Relaxed surfaces of Os3Ge3As4 (Im-3m)

Miller indices refer to the conventional cell with roughly a = 8.7 Å. A slab's termination, or an adsorbate's site, needn't be the most stable one. Unless it was free, the lattice is the bulk crystal's, which may come from another functional.

A (211) slab (24 As, 18 Ge and 18 Os atoms), relaxed in r2SCAN+rVV10:
60
Lattice="7.5371 0 0 0 12.3081 0 0 0 25.0391" pbc="T T F"
Ge 1.434 2.99 7.266
As 2.847 12.226 7.309
As 5.907 1.876 8.214
Ge 3.809 4.451 8.205
Ge 3.745 7.816 8.219
As 5.859 10.417 8.186
As 0.626 6.186 8.382
Os 5.587 6.148 8.527
Os 3.412 1.979 8.558
Os 3.385 10.279 8.607
As 6.667 4.034 9.445
As 6.659 8.294 9.427
Os 1.694 4.049 9.609
Os 1.686 8.239 9.623
Ge 1.145 10.751 9.668
As 4.215 12.28 9.677
Os 6.647 12.299 9.667
Ge 1.213 1.491 9.792
As 2.475 6.146 10.711
Ge 3.786 3.068 10.771
As 4.97 6.151 10.805
Ge 3.797 9.239 10.799
Ge 6.287 1.558 11.628
Ge 6.296 10.745 11.636
Os 0.826 0.009 11.933
As 0.828 4.093 11.921
Os 5.858 4.093 11.933
As 0.832 8.201 11.927
Os 5.856 8.216 11.923
As 3.313 12.302 11.977
As 1.685 2.061 13.118
Os 4.191 2.061 13.106
Os 1.686 6.145 13.106
As 6.737 6.16 13.062
Os 4.193 10.246 13.116
As 1.68 10.261 13.112
Ge 3.763 4.596 13.411
Ge 3.753 7.717 13.403
As 5.08 0.003 14.234
Ge 6.253 9.223 14.24
As 0.038 0.008 14.328
Ge 6.263 3.086 14.268
Ge 1.3 4.663 15.247
Os 0.818 2.105 15.43
Os 3.402 6.163 15.372
As 5.834 6.182 15.362
Ge 1.368 7.711 15.371
Os 0.827 10.223 15.416
As 3.382 2.12 15.594
As 3.391 10.168 15.612
Os 6.664 8.183 16.432
Os 4.462 0.006 16.512
Os 6.638 4.175 16.481
As 1.886 12.276 16.657
Ge 6.24 1.703 16.834
As 4.143 4.278 16.825
Ge 6.305 10.646 16.82
As 4.19 8.045 16.853
As 7.202 6.237 17.73
Ge 1.079 3.164 17.773

A (211) slab (24 As, 18 Ge and 18 Os atoms), relaxed in r2SCAN+rVV10 with the first 20 atoms held:
60
Lattice="7.5371 0 0 0 12.3081 0 0 0 24.1508" pbc="T T F"
Ge 3.769 3.077 10.743
As 2.522 6.154 10.743
As 5.015 6.154 10.743
Ge 3.769 9.231 10.743
Ge 6.281 1.539 11.631
Ge 6.281 10.77 11.631
Os 0.816 0 11.897
As 3.353 0 11.918
As 0.841 4.095 11.932
Os 5.841 4.077 11.942
As 0.841 8.213 11.932
Os 5.841 8.231 11.942
As 1.672 2.059 13.107
Os 4.208 2.077 13.097
Os 1.696 6.154 13.142
As 6.697 6.154 13.121
As 1.672 10.249 13.107
Os 4.208 10.231 13.097
Ge 3.769 4.616 13.408
Ge 3.769 7.693 13.408
As 7.178 0 7.109
As 2.637 0 7.22
Ge 1.476 3.089 7.235
Ge 1.476 9.219 7.235
As 5.872 1.938 8.151
Ge 3.808 4.459 8.173
Ge 3.808 7.849 8.173
As 5.872 10.37 8.151
As 0.632 6.154 8.277
Os 3.387 1.994 8.525
Os 5.613 6.154 8.475
Os 3.387 10.314 8.525
As 6.697 4.079 9.466
As 6.697 8.229 9.466
As 4.227 0 9.624
Os 6.694 0 9.606
Os 1.701 4.067 9.607
Os 1.701 8.241 9.607
Ge 1.234 1.536 9.813
Ge 1.234 10.772 9.813
As 5.062 0 14.235
Ge 6.26 3.065 14.212
Ge 6.26 9.243 14.212
As 0.031 0 14.31
Os 0.841 2.057 15.396
Ge 1.324 4.651 15.37
Os 3.455 6.154 15.389
Ge 1.324 7.657 15.37
Os 0.841 10.251 15.396
As 3.368 2.114 15.591
As 5.984 6.154 15.564
As 3.368 10.194 15.591
Os 6.65 3.977 16.338
Os 6.65 8.331 16.338
Os 4.458 0 16.515
As 1.853 0 16.617
As 4.303 4.288 16.728
As 4.303 8.02 16.728
Ge 6.298 1.611 16.842
Ge 6.298 10.697 16.842

A (111) slab (40 As, 30 Ge and 30 Os atoms), relaxed in r2SCAN+rVV10:
100
Lattice="12.3081 0 0 6.154 10.6591 0 0 0 26.9608" pbc="T T F"
As 0 0 7.504
As 12.308 4.954 7.725
As 10.444 8.182 7.725
As 14.172 8.182 7.725
Os 2.189 1.264 8.263
Os 10.119 1.264 8.263
Os 6.154 8.131 8.263
Ge 4.61 0.658 8.538
Ge 7.698 0.658 8.538
Ge 2.875 3.663 8.538
Ge 9.433 3.663 8.538
Ge 4.419 6.338 8.538
Ge 7.889 6.338 8.538
As 12.308 2.531 8.761
As 8.346 9.394 8.761
As 16.271 9.394 8.761
Os 10.311 5.953 9.001
Os 14.305 5.953 9.001
Os 12.308 9.412 9.001
As 6.154 3.553 9.424
As 12.308 7.106 9.74
Os 6.154 1.133 10.6
As 2.055 1.186 10.608
As 10.253 1.186 10.608
Os 4.058 4.763 10.6
Os 8.25 4.763 10.6
As 6.154 8.287 10.608
Ge 10.787 4.441 10.969
Ge 13.829 4.441 10.969
Ge 9.24 7.122 10.969
Ge 15.377 7.122 10.969
Ge 10.76 9.756 10.969
Ge 13.856 9.756 10.969
As 4.14 2.39 11.356
As 8.168 2.39 11.356
Os 12.308 2.368 11.405
As 6.154 5.879 11.356
Os 8.204 9.475 11.405
Os 16.412 9.475 11.405
As 0 0 12.216
As 12.308 7.106 12.24
As 6.154 1.185 13.067
As 4.103 4.737 13.067
As 8.205 4.737 13.067
Os 12.308 4.709 13.052
Os 10.232 8.304 13.052
Os 14.384 8.304 13.052
Ge 3.092 0 13.48
Ge 9.216 0 13.48
Ge 1.546 2.678 13.48
Ge 10.762 2.678 13.48
Ge 4.608 7.981 13.48
Ge 7.7 7.981 13.48
Os 4.078 2.355 13.909
Os 8.23 2.355 13.909
Os 6.154 5.95 13.909
As 10.257 5.922 13.894
As 14.359 5.922 13.894
As 12.308 9.474 13.894
As 0 0 14.745
As 6.154 3.553 14.721
Os 2.05 1.184 15.556
Os 10.258 1.184 15.556
As 12.308 4.781 15.605
Os 6.154 8.291 15.556
As 10.294 8.269 15.605
As 14.322 8.269 15.605
Ge 4.606 0.903 15.992
Ge 7.702 0.903 15.992
Ge 3.086 3.537 15.992
Ge 9.223 3.537 15.992
Ge 4.633 6.218 15.992
Ge 7.675 6.218 15.992
As 12.308 2.373 16.353
Os 10.212 5.896 16.361
Os 14.404 5.896 16.361
As 8.209 9.473 16.353
Os 12.308 9.526 16.361
As 16.407 9.473 16.353
As 6.154 3.553 17.221
As 12.308 7.106 17.537
Os 6.154 1.247 17.96
Os 4.157 4.706 17.96
Os 8.151 4.706 17.96
As 2.192 1.265 18.2
As 10.116 1.265 18.2
As 6.154 8.128 18.2
Ge 10.573 4.321 18.423
Ge 14.043 4.321 18.423
Ge 9.029 6.996 18.423
Ge 15.587 6.996 18.423
Ge 10.764 10.001 18.423
Ge 13.852 10.001 18.423
Os 12.308 2.528 18.698
Os 8.343 9.395 18.698
Os 16.273 9.395 18.698
As 4.29 2.477 19.236
As 8.018 2.477 19.236
As 6.154 5.705 19.236
As 0 0 19.457

A (321) slab (40 As, 30 Ge and 30 Os atoms), relaxed in r2SCAN+rVV10 with the first 36 atoms held:
100
Lattice="7.5371 0 0 -2.5124 18.8009 0 0 0 26.7795" pbc="T T F"
Ge 3.769 1.007 11.261
Ge 3.769 15.108 11.261
As 2.522 4.029 11.842
As 5.015 4.029 11.842
Ge 1.256 8.729 11.842
Os -1.696 16.568 11.813
As 0.841 16.564 11.833
Ge 3.769 18.129 11.842
Os -0.816 10.29 11.871
As 4.184 10.294 11.851
Ge 3.769 7.05 12.424
Ge 1.256 11.751 12.424
As 0.841 1.782 12.62
Os 5.841 1.762 12.627
As -0.841 14.318 12.612
Os 1.696 14.302 12.598
As 0.841 5.826 13.399
Os 5.841 5.842 13.412
As -0.841 18.362 13.39
Os 1.696 18.382 13.383
Ge 6.281 8.393 13.587
Ge 3.769 13.093 13.587
Os 0.816 9.854 14.139
Ge 3.769 2.014 14.168
Os 1.696 3.575 14.197
As 6.697 3.579 14.177
As 3.353 9.85 14.159
Ge -1.256 11.415 14.168
As 2.522 16.115 14.168
As 5.015 16.115 14.168
Ge 6.281 0.336 14.75
Ge 3.769 5.036 14.75
As 1.672 7.603 14.938
Os 4.208 7.587 14.924
As 0.841 13.868 14.946
Os -1.696 13.849 14.953
As 0.241 17.339 7.295
Ge 1.471 1.68 7.803
As 3.238 15.3 7.946
Os 0.814 15.223 8.256
As 5.895 0.327 8.483
As 4.265 12.808 8.705
Os 3.392 0.363 8.88
Ge 3.81 2.833 8.998
Ge 1.503 7.7 8.97
Os -0.819 13.148 8.976
As 2.688 10.742 9.358
As -0.144 10.798 9.41
As 0.624 4.461 9.466
Ge -1.39 15.513 9.451
Os 5.606 4.443 9.623
Ge 3.812 6.171 9.638
As 1.673 17.012 9.607
Os 4.093 16.987 9.591
Ge -1.341 18.444 9.992
As 5.868 8.675 10.053
Ge 1.329 13.672 10.11
As 6.658 2.163 10.157
Os 1.691 2.184 10.337
Os 3.389 8.512 10.444
As -0.841 6.336 10.965
Os 1.701 6.275 11.129
As -1.668 12.537 11.122
Os 3.382 12.515 11.119
As 1.711 11.614 15.729
Os 4.193 11.628 15.698
Os -1.713 17.928 15.689
As 0.859 17.966 15.813
Ge 6.248 6.362 15.872
Ge 1.297 1.684 16.005
Os 3.399 3.118 16.421
As 5.823 3.127 16.425
As 5.066 9.397 16.427
As 0.027 9.376 16.509
Ge 3.778 14.079 16.457
Os 1.74 15.652 16.451
As -0.807 15.7 16.595
Ge 1.351 4.659 16.667
Ge -1.277 12.44 16.997
Os 6.633 0.943 17.144
Os 0.814 7.116 17.183
Ge 3.788 17.17 17.177
As 3.385 7.037 17.364
As 4.123 0.954 17.488
Os 6.66 4.91 17.821
Os 0.851 11.196 17.961
As 4.192 4.716 18.172
As 3.399 11.241 18.209
Ge -1.469 18.459 18.242
Ge 1.377 13.715 18.418
Os 3.531 15.064 18.621
As -0.336 2.74 18.725
Ge 6.311 7.266 18.657
As 1.876 8.953 18.748
Os 4.483 8.958 18.659
Ge 1.558 16.546 18.86
As -1.603 15.279 19.031
Os -0.854 12.979 19.24
Ge -1.227 10.534 19.255
As 4.328 13.115 19.849

A (110) slab (16 As, 12 Ge and 12 Os atoms), relaxed in r2SCAN+rVV10 with the first 14 atoms held:
40
Lattice="7.5371 0 0 -2.5124 7.1061 0 0 0 26.6881" pbc="T T F"
Os 0.816 1.154 11.806
As 3.353 1.175 11.806
As -0.009 3.553 11.806
As 5.034 3.553 11.806
As 1.672 5.931 11.806
Os 4.208 5.952 11.806
Ge 6.281 0.888 13.344
Ge -1.256 6.218 13.344
As 1.672 2.364 13.865
Os 4.208 2.354 13.883
As 3.353 4.742 13.865
Os 0.816 4.752 13.883
Ge 3.769 0 14.883
Ge -1.256 3.553 14.883
Ge 0.978 4.638 7.272
As 0.723 1.202 7.429
As 4.133 6.024 7.429
Os -0.997 6.034 7.909
Os 5.918 1.145 8.049
Ge 3.687 0.081 8.583
Ge 6.177 3.602 8.583
As 1.677 2.387 9.633
As 3.334 4.729 9.633
Os 4.227 2.341 9.82
Os 0.769 4.786 9.816
Ge 6.32 0.861 10.334
Ge -1.268 6.226 10.291
As 0.835 1.167 15.874
Os 5.886 1.167 15.885
Os -0.856 5.935 15.868
As 4.203 5.93 15.874
Ge 3.839 2.615 16.416
Ge 1.187 4.49 16.49
Os 1.71 2.416 17.755
Os 3.316 4.688 17.755
As -0.755 2.215 18.079
As -1.723 4.906 18.072
As -0.175 7.096 18.072
As 2.685 7.08 18.079
Ge 3.366 2.95 19.46

A (211) slab (24 As, 18 Ge and 18 Os atoms), relaxed in RPBE:
60
Lattice="7.6531 0 0 0 12.4974 0 0 0 25.2031" pbc="T T F"
As 2.894 0.078 7.304
Ge 1.455 9.471 7.259
As 5.938 1.907 8.205
Ge 3.818 4.559 8.238
Ge 3.886 7.979 8.226
As 5.993 10.606 8.221
As 0.638 6.22 8.407
Os 3.44 2.058 8.625
Os 5.683 6.254 8.554
Os 3.466 10.488 8.578
As 6.76 4.076 9.475
As 6.768 8.41 9.486
Os 1.725 8.387 9.638
As 4.283 0.027 9.707
Os 6.749 0.011 9.706
Ge 1.161 1.587 9.694
Os 1.716 4.13 9.654
Ge 1.23 10.984 9.832
As 2.514 6.258 10.759
Ge 3.844 9.383 10.829
Ge 3.851 3.118 10.856
As 5.057 6.253 10.865
Ge 6.393 1.586 11.706
Ge 6.382 10.916 11.699
As 3.36 0.006 12.049
As 0.845 4.176 11.993
Os 5.946 4.154 11.999
As 0.84 8.336 11.985
Os 5.95 8.343 12.009
Os 0.836 12.487 12.01
As 1.706 2.073 13.21
Os 4.258 2.094 13.204
As 6.844 6.243 13.154
Os 1.715 6.259 13.193
As 1.711 10.41 13.218
Os 4.254 10.403 13.194
Ge 3.811 4.662 13.497
Ge 3.822 7.831 13.504
Ge 6.353 3.131 14.347
As 5.147 12.493 14.338
Ge 6.361 9.363 14.374
As 0.037 12.488 14.444
Ge 1.321 7.762 15.371
Os 0.835 2.118 15.549
Ge 1.39 4.662 15.509
Os 3.455 6.238 15.497
As 5.921 6.222 15.496
Os 0.826 10.359 15.565
As 3.444 2.173 15.728
As 3.436 10.337 15.718
Os 6.764 4.19 16.578
Os 6.738 8.258 16.625
Os 4.521 12.492 16.649
As 1.913 0.029 16.796
Ge 6.386 1.69 16.965
As 4.266 4.341 16.998
As 4.211 8.14 16.982
Ge 6.318 10.767 16.977
As 7.31 6.171 17.899
Ge 1.096 9.275 17.944

A (211) slab with H added as an adsorbate (24 As, 18 Ge, 1 H and 18 Os atoms), relaxed in RPBE with the first 42 atoms held:
61
Lattice="7.6531 0 0 0 12.4974 0 0 0 25.2031" pbc="T T F"
Ge 1.455 9.471 6.009
As 2.894 0.078 6.054
As 5.938 1.907 6.955
Ge 3.818 4.559 6.988
Ge 3.886 7.979 6.976
As 5.993 10.606 6.971
As 0.638 6.22 7.157
Os 5.683 6.254 7.304
Os 3.466 10.488 7.328
Os 3.44 2.058 7.375
As 6.76 4.076 8.225
As 6.768 8.41 8.236
Ge 1.161 1.587 8.444
Os 1.716 4.13 8.404
Os 1.725 8.387 8.388
As 4.283 0.027 8.457
Os 6.749 0.011 8.456
Ge 1.23 10.984 8.582
As 2.514 6.258 9.509
Ge 3.851 3.118 9.606
As 5.057 6.253 9.615
Ge 3.844 9.383 9.579
Ge 6.382 10.916 10.449
Ge 6.393 1.586 10.456
As 0.845 4.176 10.743
Os 5.946 4.154 10.749
As 0.84 8.336 10.735
As 3.36 0.006 10.799
Os 5.95 8.343 10.759
Os 0.836 12.487 10.76
As 6.844 6.243 11.904
Os 1.715 6.259 11.943
Os 4.254 10.403 11.944
As 1.706 2.073 11.96
Os 4.258 2.094 11.954
As 1.711 10.41 11.968
Ge 3.811 4.662 12.247
Ge 3.822 7.831 12.254
Ge 6.353 3.131 13.097
Ge 6.361 9.363 13.124
As 5.147 12.493 13.088
As 0.037 12.488 13.194
Ge 1.32 7.756 14.12
Os 3.452 6.237 14.245
As 5.917 6.223 14.244
Os 0.842 2.114 14.293
Ge 1.39 4.66 14.268
Os 0.827 10.36 14.318
As 3.452 2.167 14.477
As 3.447 10.357 14.475
Os 6.758 4.19 15.333
Os 6.744 8.26 15.374
As 1.894 0.018 15.54
Os 4.519 12.489 15.516
Ge 6.383 1.699 15.717
As 4.21 8.134 15.724
As 4.252 4.332 15.751
Ge 6.283 10.748 15.784
As 7.286 6.17 16.653
Ge 1.156 9.224 16.665
H 4.265 0.4 17.114

A (211) slab with H added as an adsorbate (24 As, 18 Ge, 1 H and 18 Os atoms), relaxed in RPBE with the first 42 atoms held:
61
Lattice="7.6531 0 0 0 12.4974 0 0 0 25.2031" pbc="T T F"
Ge 1.455 9.471 6.009
As 2.894 0.078 6.054
As 5.938 1.907 6.955
Ge 3.818 4.559 6.988
Ge 3.886 7.979 6.976
As 5.993 10.606 6.971
As 0.638 6.22 7.157
Os 5.683 6.254 7.304
Os 3.466 10.488 7.328
Os 3.44 2.058 7.375
As 6.76 4.076 8.225
As 6.768 8.41 8.236
Ge 1.161 1.587 8.444
Os 1.716 4.13 8.404
Os 1.725 8.387 8.388
As 4.283 0.027 8.457
Os 6.749 0.011 8.456
Ge 1.23 10.984 8.582
As 2.514 6.258 9.509
Ge 3.851 3.118 9.606
As 5.057 6.253 9.615
Ge 3.844 9.383 9.579
Ge 6.382 10.916 10.449
Ge 6.393 1.586 10.456
As 0.845 4.176 10.743
Os 5.946 4.154 10.749
As 0.84 8.336 10.735
As 3.36 0.006 10.799
Os 5.95 8.343 10.759
Os 0.836 12.487 10.76
As 6.844 6.243 11.904
Os 1.715 6.259 11.943
Os 4.254 10.403 11.944
As 1.706 2.073 11.96
Os 4.258 2.094 11.954
As 1.711 10.41 11.968
Ge 3.811 4.662 12.247
Ge 3.822 7.831 12.254
Ge 6.353 3.131 13.097
Ge 6.361 9.363 13.124
As 5.147 12.493 13.088
As 0.037 12.488 13.194
Ge 1.302 7.746 14.132
Os 0.84 2.108 14.301
Ge 1.381 4.674 14.294
Os 3.469 6.235 14.254
As 5.959 6.217 14.281
Os 0.834 10.372 14.306
As 3.437 2.164 14.471
As 3.432 10.328 14.469
Os 6.78 4.142 15.308
Os 6.747 8.284 15.375
Os 4.519 12.487 15.4
As 1.9 0.018 15.541
Ge 6.377 1.683 15.73
As 4.302 4.343 15.737
As 4.233 8.134 15.724
Ge 6.322 10.772 15.725
Ge 1.115 9.2 16.677
As 6.993 6.164 16.932
H 5.611 6.195 17.641

A (111) slab (24 As, 18 Ge and 18 Os atoms), relaxed in RPBE:
60
Lattice="12.4974 0 0 6.2487 10.8231 0 0 0 22.0469" pbc="T T F"
As 0 0 7.428
As 12.497 5.038 7.795
As 10.612 8.304 7.795
As 14.383 8.304 7.795
Os 2.21 1.276 8.277
Os 10.287 1.276 8.277
Os 6.249 8.271 8.277
Ge 4.645 0.681 8.608
Ge 7.852 0.681 8.608
Ge 2.912 3.682 8.608
Ge 9.585 3.682 8.608
Ge 4.516 6.46 8.608
Ge 7.982 6.46 8.608
As 12.497 2.534 8.751
As 8.444 9.556 8.751
As 16.551 9.556 8.751
Os 10.465 6.042 9.014
Os 14.53 6.042 9.014
Os 12.497 9.562 9.014
As 6.249 3.608 9.627
As 12.497 7.215 9.758
Os 6.249 1.143 10.66
As 2.052 1.184 10.68
As 10.446 1.184 10.68
Os 4.114 4.84 10.66
Os 8.383 4.84 10.66
As 6.249 8.454 10.68
Ge 10.94 4.517 11.023
Ge 14.055 4.517 11.023
Ge 9.382 7.215 11.023
Ge 15.613 7.215 11.023
Ge 10.94 9.914 11.023
Ge 14.055 9.914 11.023
As 4.197 2.423 11.366
As 8.3 2.423 11.366
Os 12.497 2.465 11.387
As 6.249 5.977 11.366
Os 8.383 9.591 11.387
Os 16.611 9.591 11.387
As 12.497 7.215 12.288
As 0 0 12.42
Os 12.497 4.869 13.033
Os 10.465 8.389 13.033
Os 14.53 8.389 13.033
As 6.249 1.073 13.295
As 4.054 4.875 13.295
As 8.444 4.875 13.295
Ge 10.894 2.927 13.439
Ge 14.101 2.927 13.439
Ge 7.982 7.971 13.439
Ge 17.013 7.971 13.439
Ge 9.585 10.748 13.439
Ge 15.41 10.748 13.439
Os 4.038 2.331 13.77
Os 8.459 2.331 13.77
Os 6.249 6.16 13.77
As 10.612 6.127 14.252
As 14.383 6.127 14.252
As 12.497 9.393 14.252
As 6.249 3.608 14.618

A (111) slab with H added as an adsorbate (24 As, 18 Ge, 1 H and 18 Os atoms), relaxed in RPBE with the first 33 atoms held:
61
Lattice="12.4974 0 0 6.2487 10.8231 0 0 0 22.0469" pbc="T T F"
As 0 0 6.178
As 12.497 5.038 6.545
As 10.612 8.304 6.545
As 14.383 8.304 6.545
Os 2.21 1.276 7.027
Os 10.287 1.276 7.027
Os 6.249 8.271 7.027
Ge 4.645 0.681 7.358
Ge 7.852 0.681 7.358
Ge 2.912 3.682 7.358
Ge 9.585 3.682 7.358
Ge 4.516 6.46 7.358
Ge 7.982 6.46 7.358
As 12.497 2.534 7.501
As 8.444 9.556 7.501
As 16.551 9.556 7.501
Os 10.465 6.042 7.764
Os 14.53 6.042 7.764
Os 12.497 9.562 7.764
As 6.249 3.608 8.377
As 12.497 7.215 8.508
Os 6.249 1.143 9.41
As 2.052 1.184 9.43
As 10.446 1.184 9.43
Os 4.114 4.84 9.41
Os 8.383 4.84 9.41
As 6.249 8.454 9.43
Ge 10.94 4.517 9.773
Ge 14.055 4.517 9.773
Ge 9.382 7.215 9.773
Ge 15.613 7.215 9.773
Ge 10.94 9.914 9.773
Ge 14.055 9.914 9.773
As 4.191 2.42 10.112
As 8.301 2.422 10.118
Os 12.501 2.461 10.146
As 6.248 5.978 10.118
Os 8.382 9.596 10.148
Os 16.612 9.591 10.141
As 12.494 7.213 11.035
As 18.741 10.821 11.16
Os 12.492 4.864 11.781
Os 10.458 8.384 11.781
Os 14.527 8.388 11.778
As 6.224 1.105 12.044
As 4.067 4.837 12.043
As 8.416 4.86 12.028
Ge 10.879 2.927 12.197
Ge 14.097 2.904 12.225
Ge 7.973 7.957 12.197
Ge 17.009 7.963 12.193
Ge 15.401 10.749 12.194
Ge 9.563 10.755 12.227
Os 8.442 2.331 12.522
Os 6.238 6.144 12.522
Os 3.986 2.299 12.639
As 10.6 6.118 12.983
As 14.395 6.114 12.959
As 12.49 9.409 12.957
As 6.252 3.609 13.441
H 3.999 2.323 14.302
